Relaxed crystal structures

ScZrB4 (P6/mmm), relaxed in r2SCAN:
{"group": "P6/mmm", "cell": {"a": 3.154, "c": 7.087}, "sites": [["Zr", "1a", 0, 0, 0], ["Sc", "1b", 0, 0, 0.5], ["B", "4h", "1/3", "2/3", 0.2517]]}

ZrTiB4 (Cmmm), relaxed in r2SCAN:
{"group": "Cmmm", "cell": {"a": 7.324, "b": 9.326, "c": 3.427}, "sites": [["Zr", "4i", 0, 0.196, 0], ["Ti", "4g", 0.326, 0, 0], ["B", "4h", 0.1181, 0, 0.5], ["B", "4j", 0, 0.4048, 0.5], ["B", "8q", 0.2263, 0.3401, 0.5]]}
